Relaxed structures from a DFT study of interstitial H in amorphous InGaZnO4 (cooled at 270 K/ps)

They can include metastable forms and reference structures, such as a clean host or a free molecule. Learned potentials proposed many of the starting structures, and made any amorphous part.

A periodic cell (Ga24HIn24O96Zn24, charge -1), relaxed in HSE06:
169
Lattice="13.0094 0 0 0 13.0094 0 0 0 13.0094" pbc="T T T"
In 0.69 12.056 0.001
O 7.35 2.558 0.125
O 6.85 10.213 0.059
O 8.859 7.918 0.268
Ga 8.233 11.415 0.339
O 3.316 2.523 0.471
O 11.832 3.545 0.616
O 3.285 5.985 0.578
Zn 3.837 8.122 0.594
O 12.767 10.032 0.732
In 5.344 5.612 0.808
O 11.725 12.573 1.009
O 7.403 5.348 1.1
O 8.451 0.041 1.179
Zn 10.633 7.378 1.203
O 5.57 7.578 1.47
In 7.322 8.808 1.5
O 4.243 12.877 1.487
In 10.91 10.685 1.703
O 1.396 12.24 1.881
Ga 10.878 4.185 1.966
O 0.878 6.956 1.951
O 8.723 10.426 2.043
In 7.323 3.441 2.14
O 10.069 5.806 2.146
Zn 0.386 8.857 2.113
O 3.628 9.257 2.13
O 5.052 4.085 2.245
In 3.074 2.882 2.44
In 2.996 11.166 2.388
O 1.105 1.971 2.517
O 9.481 3.031 2.5
Zn 2.61 6.066 2.451
O 11.243 8.68 2.522
In 12.793 0.273 2.739
Zn 7.914 0.295 2.996
O 6.678 1.803 3.114
In 5.135 0.45 3.295
Zn 8.595 6.106 3.263
Ga 4.821 8.368 3.323
O 2.05 4.414 3.443
O 12.118 4.423 3.444
O 6.563 8.937 3.439
O 1.269 9.92 3.505
Zn 0.163 6.212 3.604
O 11.408 11.596 3.584
Ga 0.378 3.117 3.72
O 4.12 6.636 3.656
Zn 7.556 10.537 3.805
O 6.587 12.137 3.782
O 7.375 4.823 3.941
Zn 5.411 5.076 3.918
O 11.85 1.738 4.016
Ga 10.058 2.142 4.01
O 3.742 11.994 4.123
O 3.645 1.812 4.176
O 9.28 0.54 4.325
O 8.998 7.744 4.305
Ga 10.8 8.254 4.28
O 0.615 12.816 4.745
Zn 2.423 0.347 4.816
O 11.733 6.723 4.765
Ga 2.146 8.95 4.814
O 1.471 7.256 4.91
O 3.997 9.12 4.935
Ga 10.143 12.04 4.882
In 12.936 10.89 5.054
Zn 10.909 5.045 5.197
O 8.869 10.774 5.237
O 1.035 2.623 5.404
O 9.812 3.317 5.392
Zn 3.139 6.24 5.423
O 11.781 9.28 5.406
O 4.633 4.524 5.577
In 3.054 3.248 5.675
Zn 8.079 4.206 5.718
Zn 12.48 0.964 5.877
Ga 8.279 7.339 5.982
In 4.217 11.085 5.956
O 1.534 10.076 6.174
O 9.224 5.801 6.314
O 6.515 6.951 6.32
Zn 12.819 7.712 6.321
O 11.251 12.389 6.309
O 2.061 4.939 6.58
O 6.144 10.326 6.551
O 3.1 12.782 6.551
Ga 7.973 10.45 6.806
O 11.75 4.586 6.93
O 6.945 3.517 7.093
O 4.021 6.834 7.105
Zn 10.497 2.969 7.231
In 0.535 3.64 7.244
In 5.198 8.509 7.193
In 5.687 5.21 7.309
O 8.39 8.69 7.26
O 12.3 1.976 7.534
O 11.362 7.652 7.598
O 2.625 2.325 7.69
O 3.695 9.995 7.681
O 1.187 7.819 7.888
Zn 10.16 12.61 7.921
Ga 1.751 9.58 8.012
Ga 2.558 0.473 8.106
In 10.594 5.863 8.118
O 9.667 1.479 8.227
O 8.592 11.504 8.157
In 2.427 6.227 8.329
O 12.989 10.329 8.487
In 7.849 2.408 8.602
O 9.436 4.115 8.733
O 4.234 4.772 8.873
Zn 11.846 8.823 8.931
O 1.346 4.441 9.081
O 6.925 5.823 9.138
In 7.79 7.922 9.105
O 1.077 0.169 9.185
O 6.799 0.689 9.21
H 4.801 2.447 9.21
Ga 3.092 3.368 9.158
Zn 11.504 1.625 9.32
O 5.722 8.223 9.296
O 3.807 12.899 9.3
Zn 3.957 10.933 9.477
O 9.394 6.78 9.646
Ga 12.938 11.779 9.563
O 11.263 12.677 9.655
Ga 5.112 1.001 9.847
O 2.335 9.871 9.822
O 11.897 5.789 9.943
In 7.5 11.808 9.89
Ga 8.409 4.961 10.015
O 3.172 6.803 10.234
In 5.194 6.237 10.313
O 5.644 11.084 10.327
O 7.349 3.382 10.423
O 8.032 9.55 10.448
Ga 0.096 4.541 10.478
O 12.127 2.978 10.567
O 2.604 2.706 10.768
O 11.145 8.614 10.768
Zn 1.506 1.099 10.943
Ga 2.619 8.435 10.924
Ga 10.775 6.659 11.102
In 6.041 9.307 11.327
O 12.752 11.206 11.323
Zn 9.503 9.262 11.637
O 5.181 1.367 11.694
O 9.246 5.412 11.676
O 8.198 12.573 11.696
Ga 6.169 2.984 11.779
O 6.529 7.015 11.811
O 5.045 4.498 11.916
O 4.109 8.873 11.921
In 10.993 12.511 11.857
O 12.863 0.882 12.019
O 1.026 4.926 12.004
Zn 12.636 9.225 11.958
O 10.153 1.433 12.066
O 1.238 8.165 12.058
O 2.476 12.869 12.127
Ga 11.762 2.372 12.305
In 2.903 4.179 12.279
Ga 8.458 1.15 12.725
Ga 8.053 6.333 12.691
O 11.657 6.87 12.714
O 9.973 10.827 12.691
Ga 3.814 0.78 12.951
Zn 0.583 6.554 12.98
